Relaxed structures: amorphous As10Se80Te10

A learned potential made each cell by melting and quenching, and DFT then relaxed it at 0 K.

A cell of the glass, with its volume free (As10Se80Te10), relaxed in r2SCAN+rVV10:
100
Lattice="14.605 0 0 0 14.605 0 0 0 14.605" pbc="T T T"
Se 8.257 3.526 0.034
Se 13.804 8.109 0.165
Se 10.52 11.148 0.169
As 5.491 5.765 0.481
Se 3.598 7.272 0.648
Se 9.831 7.392 0.644
As 4.482 9.483 0.923
Se 2.257 10.371 1.034
Se 12.023 3.394 1.126
Se 0.787 14.042 1.097
Se 1.292 3.606 1.398
Se 8.053 14.559 1.69
As 7.899 8.256 1.846
Se 10.428 14.534 1.886
Te 7.477 2.382 2.13
Se 12.602 8.003 2.189
Se 13.831 0.666 2.402
Te 13.786 4.689 2.385
Se 6.809 6.186 2.487
Se 3.772 1.25 2.716
As 13.415 10.15 2.854
Te 2.546 13.655 2.993
Se 5.036 9.66 3.319
Se 3.419 4.679 3.445
As 2.039 2.706 3.54
Se 12.822 13.59 3.672
Se 9.888 10.469 3.942
Se 8.989 8.267 3.983
Se 0.834 9.451 4.003
Se 3.828 7.955 4.348
Se 7.083 12.407 4.503
Se 10.6 3.382 4.685
Se 12.007 10.065 4.842
Se 11.604 5.421 4.898
Se 14.356 7.694 5.246
Se 12.21 1.84 5.32
Se 4.899 4.516 5.348
As 5.742 6.803 5.328
Se 9.163 13.174 5.262
Se 8.735 0.891 5.399
Se 14.365 13.281 5.483
Se 3.934 13.601 5.822
Se 5.244 0.919 6.08
Se 13.677 3.778 6.354
As 1.452 6.745 6.613
Te 5.903 11.621 6.629
Se 12.61 12.488 6.909
Se 8.631 5.958 6.96
Te 2.373 1.899 7.177
Se 7.648 9.684 7.156
Se 1.876 11.695 7.23
Se 4.731 7.751 7.354
Se 9.303 1.498 7.624
Se 14.568 2.109 7.842
Se 14.3 5.683 7.847
Se 0.193 10.143 7.943
Se 6.981 4.739 8.052
As 10.721 5.398 8.143
Te 9.649 10.89 8.147
Se 3.243 4.156 8.318
Se 11.681 7.609 8.269
Se 5.723 1.282 8.362
Se 1.509 8.341 8.525
Se 12.328 14.019 8.632
Se 7.767 0.202 8.821
Te 6.103 6.913 9.326
Te 3.151 12.495 9.31
Se 10.33 8.986 9.68
Se 4.887 10.712 9.706
Se 14.419 13.77 9.792
Te 1.752 4.403 10.336
Se 10.115 5.378 10.496
Se 3.841 7.172 10.734
Se 9.381 3.177 10.779
Se 12.585 2.236 11.014
Se 7.729 11.936 11.106
Se 7.028 3.603 11.163
Se 0.478 10.666 11.238
Se 9.912 13.141 11.251
Se 13.485 7.487 11.378
Se 4.494 9.259 11.577
Se 4.945 14.451 11.782
Se 2.591 0.048 11.945
Te 13.492 0.01 11.99
Se 0.883 8.469 12.045
Se 3.391 3.681 12.208
Se 13.468 3.972 12.298
Se 11.369 10.364 12.693
Se 6.768 2.388 13.118
Se 9.574 14.485 13.104
Se 8.712 6.774 13.175
As 11.968 8.014 13.21
Se 6.854 11.567 13.176
Se 0.228 11.797 13.26
Se 2.352 1.937 13.361
Se 6.502 7.375 13.557
Se 11.725 4.608 13.722
Se 5.694 13.595 13.819
Se 2.474 12.085 13.956
As 11.261 13.46 14.499

A cell of the glass, with its volume free (As10Se80Te10), relaxed in r2SCAN+rVV10:
100
Lattice="14.6118 0 0 0 14.6118 0 0 0 14.6118" pbc="T T T"
Se 2.412 7.573 0.148
Se 6.26 14.075 0.096
Se 3.105 14.046 0.178
As 10.764 14.11 0.36
Te 10.369 4.31 0.495
Se 8.659 2.361 0.557
Se 12.607 12.475 0.567
Se 0.864 13.107 0.733
Se 2.731 1.673 0.788
Se 2.624 5.278 0.868
As 8.916 11.382 1.016
Se 12.247 6.792 1.173
Se 10.807 9.91 1.426
Te 1.113 10.677 1.45
Te 6.078 5.399 1.626
Se 5.474 9.257 1.805
Se 13.799 1.434 2.046
As 9.107 8.294 2.1
Se 4.497 11.396 2.191
Se 9.604 13.337 2.302
As 6.236 13.138 2.378
Se 13.809 5.685 2.468
Se 7.618 3.708 2.873
Se 11.678 1.324 3.013
Se 4.344 14.521 3.129
Se 10.576 6.856 3.399
Se 3.381 7.26 3.537
Te 0.811 0.453 3.806
Se 8.083 9.698 3.823
Se 1.069 11.286 4.06
Se 13.536 12.199 4.345
Te 11.85 3.647 4.506
Te 14.283 7.321 4.45
Se 4.408 3.281 4.673
Se 12.137 10.414 4.775
Se 6.43 4.515 4.861
Se 1.827 6.113 4.931
Te 8.733 0.987 5.014
Se 1.04 2.676 5.005
Se 4.891 1.054 5.171
Te 5.32 7.919 5.152
Se 9.124 6.597 5.452
Te 5.792 11.793 5.712
As 9.346 8.931 5.786
Se 10.331 13.628 5.789
Se 9.932 2.902 6.104
Se 4.063 10.023 6.081
As 13.766 2.159 6.367
Se 11.856 5.327 6.762
Se 1.759 14.053 7.031
Se 4.971 6.344 7.219
Se 12.207 10.347 7.288
Se 7.562 8.985 7.424
Se 13.697 4.159 7.727
Se 11.357 14.454 7.678
Se 6.677 2.48 7.836
Se 7.227 11.287 7.8
Se 7.398 0.092 8.038
Se 13.614 11.991 7.98
Se 14.596 7.505 8.113
Se 3.885 14.348 8.073
Se 0.569 1.087 8.213
As 1.85 5.979 8.369
Se 1.167 10.978 8.359
Se 3.632 7.592 8.659
Se 4.199 12.56 9.489
Se 0.58 9.177 9.693
Se 10.716 13.364 9.707
Se 6.653 3.147 10.025
Se 12.099 6.331 10.063
Se 10.465 9.327 10.114
Se 7.207 14.183 10.275
Se 12.389 1.679 10.564
Se 8.748 10.877 10.571
Se 1.478 5.472 10.74
Se 9.418 0.274 10.923
Se 14.462 0.632 11.011
Te 4.363 2.702 11.144
Se 10.728 4.681 11.078
Se 7.042 9.456 11.358
Se 3.633 5.125 11.567
Se 3.283 13.38 11.582
As 12.768 3.695 11.812
Se 12.922 7.522 11.932
Se 0.265 12.023 12.205
As 11.133 9.067 12.432
Se 12.588 12.202 12.799
Se 3.969 11.597 12.907
Se 1.008 10.012 13.003
Se 9.529 7.358 13.129
As 1.749 2.441 13.331
Se 6.303 12.204 13.316
Se 14.524 0.892 13.393
Se 7.845 8.965 13.52
Se 6.882 2.827 13.564
Se 9.515 12.521 13.569
Se 6.876 5.137 13.819
Se 12.197 2.906 14.076
Se 4.567 8.35 14.372
Se 0.71 4.352 14.48

A cell of the glass, with its volume free (As10Se80Te10), relaxed in r2SCAN+rVV10:
100
Lattice="14.6421 0 0 0 14.6421 0 0 0 14.6421" pbc="T T T"
Se 0.27 11.599 0.242
Se 3.865 9.687 0.316
Se 6.922 14.464 0.446
Se 3.687 2.239 0.454
Se 6.987 12.14 0.944
Se 3.309 4.52 0.978
Se 9.311 11.53 1.011
Se 11.847 1.761 1.142
Se 11.651 7.838 1.389
Se 1.01 4.659 1.497
Se 0.366 9.622 1.522
As 11.627 14.082 1.593
Se 0.537 13.373 1.8
Se 5.669 6.893 2.181
Te 3.463 8.014 2.268
Se 12.747 9.711 2.284
Se 3.6 1.07 2.474
Se 12.638 4.62 2.471
Se 7.273 8.671 2.674
Se 6.365 3.337 2.991
Se 9.674 10.659 3.125
Se 9.795 14.445 3.133
Se 13.353 13.423 3.244
As 11.182 6.349 3.293
Se 11.688 2.663 3.363
As 5.83 1.003 3.463
Se 5.963 10.241 3.726
Se 8.503 3.474 3.954
Se 3.339 12.538 4.128
Se 0.549 2.021 4.486
As 10.322 12.589 4.522
Se 1.314 5.684 4.825
Se 12.666 7.444 4.8
Se 2.314 3.566 4.966
Se 8.412 6.977 5.272
Se 1.416 11.793 5.256
Se 4.84 1.066 5.692
Se 5.238 9.09 5.666
Se 4.879 13.32 5.71
Te 5.253 4.549 5.752
Se 8.385 12.677 5.937
Se 1.732 9.614 6.038
Se 10.936 4.153 6.114
Se 12.151 10.46 6.18
Te 8.148 4.544 6.325
Se 0.372 0.752 6.427
As 11.709 6.364 6.75
Te 7.511 8.784 6.764
Se 0.966 6.477 7.006
As 12.55 12.73 6.998
Se 12.89 1.348 7.25
Te 9.456 14.343 7.54
Se 13.723 5.362 7.785
Se 0.052 12.311 8.129
Se 4.844 5.254 8.172
Te 12.563 9.187 8.35
Se 2.131 9.771 8.408
Se 4.223 8.921 8.943
Se 5.567 10.952 8.878
Se 11.037 12.836 8.879
Se 6.681 14.417 8.927
Te 3.244 1.885 9.08
Se 9.432 6.614 9.094
Se 13.115 2.608 9.229
Se 4.391 14.253 9.239
Se 10.216 8.86 9.293
Se 5.244 3.396 9.581
Se 7.431 10.459 10.141
Se 9.861 1.665 10.331
Se 14.2 12.021 10.41
Se 1.195 4.558 10.588
Se 10.71 5.42 10.647
As 12.182 1.125 10.899
As 1.06 13.83 11.098
Se 2.922 6.022 11.198
Te 8.738 14.19 11.305
Se 13.514 8.075 11.397
Se 6.931 5.849 11.611
Se 2.994 12.347 11.82
Se 1.529 2.639 11.897
Te 1.043 9.371 11.862
Se 10.934 10.725 11.967
Se 5.445 1.65 12.249
Se 12.32 3.013 12.41
Se 7.053 11.108 12.403
Te 9.366 6.696 12.564
Se 12.003 12.723 12.76
As 5.865 14.014 12.926
Se 2.124 7.318 12.977
Se 12.043 8.961 13.011
Se 0.166 14.371 13.144
Se 7.273 2.713 13.339
Se 4.986 8.349 13.383
Se 6.237 4.801 13.53
Se 10.122 13.944 13.474
As 14.41 2.702 13.597
Se 7.186 9.149 13.69
Se 3.648 13.357 13.809
Se 14.488 5.061 14.127
Se 9.547 5.437 14.582

A cell of the glass, with its volume free (As10Se80Te10), relaxed in r2SCAN+rVV10:
100
Lattice="14.5863 0 0 0 14.5863 0 0 0 14.5863" pbc="T T T"
Se 6.473 10.252 0
Te 1.571 8.653 0.062
Se 0.195 2.418 0.325
Te 5.825 12.746 0.405
Se 13.263 5.674 0.491
Se 6.727 6.702 0.734
Te 12.541 8.198 0.835
Se 10.053 7.825 0.933
As 4.357 6.612 1.072
As 3.429 11.846 1.068
Te 11.254 2.124 1.411
Se 7.522 1.528 1.458
Se 0.249 11.123 1.473
Se 3.832 1.006 1.707
Se 11.08 11.168 1.747
Te 12.936 12.896 1.855
Se 2.463 13.745 2.236
Te 8.608 13.671 2.3
Se 2.392 4.481 2.615
Se 4.301 8.267 2.864
Se 7.428 10.343 3.012
Se 10.861 0.163 3.065
Se 9.119 4.927 3.191
Se 9.791 7.163 3.195
Se 5.519 3.632 3.447
Se 11.168 3.757 3.354
Se 6.61 8.164 3.379
Se 0.137 1.422 3.66
Te 0.176 3.999 3.677
Se 0.944 7.191 3.782
As 0.928 10.699 3.802
As 3.726 2.091 3.887
As 7.104 2.022 4.421
Se 14.095 8.914 4.538
Se 14.156 12.377 4.856
Se 5.365 0.551 5.07
Se 8.906 13.013 5.066
As 7.966 10.852 5.362
Se 4.102 6.188 5.739
Se 2.223 7.565 5.816
Se 12.16 6.192 5.949
Se 14.45 1.096 5.975
Se 4.334 10.187 6.216
Se 5.96 11.886 6.275
Se 7.29 3.41 6.428
Se 2.676 13.28 6.516
Se 11.077 9.972 6.622
Se 10.028 6.737 6.692
Se 0.766 12.017 6.904
Se 1.942 0.924 7.015
Se 9.488 3.405 7.148
Se 3.833 4.458 7.324
Se 12.821 4.349 7.352
Se 0.568 4.56 7.358
Se 11.305 12.123 7.748
Se 11.678 0.573 7.84
Se 7.757 8.678 8.184
As 10.186 8.561 8.325
Se 4.195 9.262 8.377
Se 0.94 6.509 8.596
Se 9.768 1.584 8.695
Te 6.481 0.858 8.957
Se 13.208 1.792 9.247
Se 7.564 10.849 9.222
Se 6.937 4.978 9.289
Se 4.634 5.414 9.334
Se 13.675 8.959 9.497
Se 2.54 10.475 9.539
Se 4.034 1.554 9.625
Se 11.161 11.692 10.03
Se 3.271 12.664 9.997
Te 0.172 0.043 10.191
As 13.51 11.185 10.3
Se 7.413 2.963 10.407
Se 7.17 13.735 10.535
As 12.021 5.507 10.714
Se 1.381 5.901 10.848
Se 9.122 6.827 11.389
Se 8.264 10.458 11.408
As 4.531 2.88 11.615
Se 14.097 4.598 11.556
Te 0.264 8.555 11.968
Se 2.209 2.663 12.088
Se 11.274 7.381 12.091
Se 4.265 12.733 12.148
Se 11.379 3.694 12.21
Se 6.196 9.672 12.369
Se 13.659 14.324 12.489
Se 8.409 4.906 12.702
Se 13.548 10.695 12.678
Se 5.322 1.118 13.112
Se 6.246 5.619 13.184
Se 2.371 12.057 13.442
Se 3.681 7.724 13.571
Se 7.504 1.833 13.749
Se 0.669 0.214 14.156
Se 10.155 11.412 14.165
Se 9.29 13.589 14.209
Se 2.137 3.667 14.352
Se 11.261 4.779 14.392

A cell of the glass, with its volume free (As10Se80Te10), relaxed in r2SCAN+rVV10:
100
Lattice="14.5374 0 0 0 14.5374 0 0 0 14.5374" pbc="T T T"
Se 12.758 9.388 0.174
Se 5.51 2.653 0.576
As 13.709 11.545 0.593
Se 2.557 0.998 0.723
Se 12.319 5.643 0.699
Se 0.384 0.122 0.853
As 3.845 4.469 0.906
Se 2.387 7.566 0.935
Se 6.754 11.502 1.007
Se 9.093 7.49 1.403
Se 5.059 13.083 1.365
Se 11.903 2.277 1.559
Se 1.192 10.952 1.807
Se 14.062 5.031 2.178
Se 5.4 5.722 2.175
As 4.447 7.94 2.203
Se 6.617 1.902 2.493
Te 12.025 14.468 2.632
Se 8.623 5.506 2.679
Te 12.309 8.924 2.684
Te 0.71 7.188 2.828
Se 9.736 9.263 2.797
Se 9.608 13.794 2.999
Se 5.576 14.424 3.225
Se 10.437 4.428 3.74
Se 0.561 12.194 3.691
Se 2.103 3.49 3.75
Se 2.483 13.643 3.829
Se 0.306 1.946 4.108
Se 5.779 10.784 4.398
Se 3.778 7.754 4.516
Se 7.845 7.761 4.866
Se 9.152 0.374 5.036
Se 3.59 10.053 5.002
Te 4.078 3.228 5.305
Se 0.452 9.63 5.283
Se 13.276 2.982 5.492
Se 11.836 7.864 5.603
Se 6.35 6.086 5.706
Se 7.217 9.775 5.94
Se 9.978 5.047 5.98
Se 1.992 14.481 5.954
Se 14.135 7.638 6.189
Se 12.746 13.83 6.223
Se 11.15 10.027 6.255
Se 7.868 4.27 6.471
Te 10.301 13.454 6.778
Se 3.34 4.771 7.166
As 13.517 1.351 7.313
Se 3.155 13.065 7.445
Se 5.237 14.359 7.358
Te 0.298 11.407 7.675
Se 6.746 12.623 7.681
Se 9.629 9.696 8.016
Se 1.836 3.227 8.214
Se 5.529 7.723 8.245
Se 11.424 1.774 8.38
Se 12.983 5.247 8.637
Se 1.631 9.59 8.863
Se 9.132 5.657 9.265
Se 5.518 3.728 9.446
Se 14.423 8.116 9.374
Se 8.212 1.5 9.537
As 0.627 4.729 9.643
Se 11.045 9.188 9.816
Se 14.362 13.046 9.78
Te 6.664 6.059 9.858
Se 12.024 12.981 9.855
As 12.013 3.48 9.967
Se 5.09 9.361 9.963
Se 7.048 12.508 10.008
Se 8.853 13.996 10.419
Se 14.243 2.726 10.652
Se 3.241 12.885 10.752
Se 4.429 0.288 11.12
Se 6.74 2.637 11.111
Te 11.003 11.219 11.416
Te 10.146 6.582 11.473
Se 4.015 8.027 11.596
Se 13.879 8.449 11.709
As 7.631 8.216 12.306
Se 10.658 1.513 12.447
Se 2.27 3.803 12.456
Te 2.436 1.212 12.632
Se 1.781 10.404 12.599
Se 0.392 6.65 12.812
Se 3.725 11.719 12.794
Se 12.676 0.443 12.891
Se 0.068 11.983 12.926
Se 4.363 4.719 13.017
Se 9.254 4.867 13.102
Se 13.266 5.046 13.159
Se 5.367 8.565 13.443
As 7.794 12.214 13.451
Se 7.221 0.203 13.561
Se 7.229 6.182 13.571
Se 8.968 9.608 13.66
Se 10.019 12.758 14.276
As 9.389 0.582 14.417
As 13.661 1.998 14.487

A cell of the glass, with its volume free (As10Se80Te10), relaxed in r2SCAN+rVV10:
100
Lattice="14.5638 0 0 0 14.5638 0 0 0 14.5638" pbc="T T T"
Se 8.923 10.941 0.111
Te 11.149 7.75 0.317
As 13.648 5.369 0.45
Se 5.07 10.134 0.519
Se 12.185 12.89 0.623
Se 1.369 13.358 0.665
Te 8.381 14.119 0.834
Se 11.719 0.614 1.034
Se 5.873 13.354 1.085
Se 10.005 4.764 1.315
Se 0.719 1.969 1.364
Se 0.998 4.331 1.452
Se 12.163 3.865 1.622
Se 6.569 2.793 2.183
Se 8.428 10.287 2.335
Se 1.098 11.641 2.305
Se 4.285 2.323 2.35
Se 7.191 6.33 2.56
As 3.668 6.557 2.72
Se 1.917 8.217 2.733
Se 5.609 8.022 2.846
Se 7.741 0.85 2.908
Se 3.324 11.798 2.952
Se 10.602 10.014 3.19
Se 12.096 1.009 3.309
Se 14.509 1.23 3.419
Se 11.378 12.159 3.714
Se 13.348 5.555 4.25
Se 3.153 13.818 4.251
Se 11.085 5.944 4.6
Se 3.703 2.402 4.686
Se 7.798 5.846 4.804
Se 1.955 9.329 4.808
Se 2.334 4.289 5.076
Se 3.766 6.148 5.078
Te 6.431 12.145 5.146
Se 6.19 4.149 5.363
Se 10.215 3.842 5.498
Te 1.021 13.407 5.548
As 14.276 8.719 5.69
Se 7.409 2.114 5.787
Se 10.953 12.168 6.071
Se 12.199 2.687 6.155
Se 14.387 6.362 6.214
Te 7.917 10.193 6.376
Se 6.177 8.308 6.545
Te 9.522 14.148 6.786
Se 11.54 8.872 7.308
Se 5.049 12.554 7.277
As 4.616 0.396 7.432
Se 0.662 9.506 7.711
Se 13.088 14.202 7.661
Se 4.462 9.054 7.95
As 11.329 1.249 7.953
Se 6.7 1.526 7.95
Se 1.539 12.906 8.001
Se 1.301 2.103 8.082
Se 4.391 4.938 8.08
As 7.906 5.544 8.143
As 11.126 6.628 8.071
Se 9.39 3.645 8.753
Se 2.713 6.347 8.822
As 0.392 0.155 9.136
Se 13.915 4.495 9.226
Se 9.09 7.321 9.25
Se 10.984 11.345 9.22
Te 13.064 9.766 9.385
Se 6.1 5.444 9.71
Se 4.193 0.288 9.813
As 3.008 2.435 9.841
Se 7.078 12.578 9.833
Se 12.494 6.271 10.042
Se 5.391 9.081 10.123
Se 1.319 5.12 10.359
Se 11.39 13.326 10.476
Se 5.147 11.346 10.602
Se 8.805 2.84 10.886
Se 1.202 8.35 10.946
Se 14.255 11.707 10.866
Se 1.752 10.57 11.181
Se 7.926 13.826 11.596
Se 1.774 2.02 11.961
Se 5.282 3.254 12.213
As 10.31 4.109 12.274
Se 10.011 12.97 12.344
Te 9.841 7.434 12.504
Se 12.21 2.636 12.583
Se 13.626 4.475 12.745
Se 3.075 0.34 12.845
Se 4.062 5.121 13.001
Te 7.794 9.313 13.013
Se 0.771 7.429 13.193
Te 6.16 6.747 13.411
Se 5.283 12.191 13.736
Se 4.995 1.562 13.774
Se 14.117 12.953 13.825
Se 4.134 8.408 13.89
Se 12.462 9.784 13.983
Se 8.96 3.488 14.194
Se 0.147 9.255 14.443
